Relaxed crystal structures

MnNi5Pd2 (Immm), relaxed in PBE:
{"group": "Immm", "cell": {"a": 5.199, "b": 5.262, "c": 7.265}, "sites": [["Mn", "2a", 0, 0, 0], ["Pd", "2c", 0.5, 0.5, 0], ["Pd", "2b", 0, 0.5, 0.5], ["Ni", "2d", 0.5, 0, 0.5], ["Ni", "8k", 0.25, 0.25, 0.25]]}
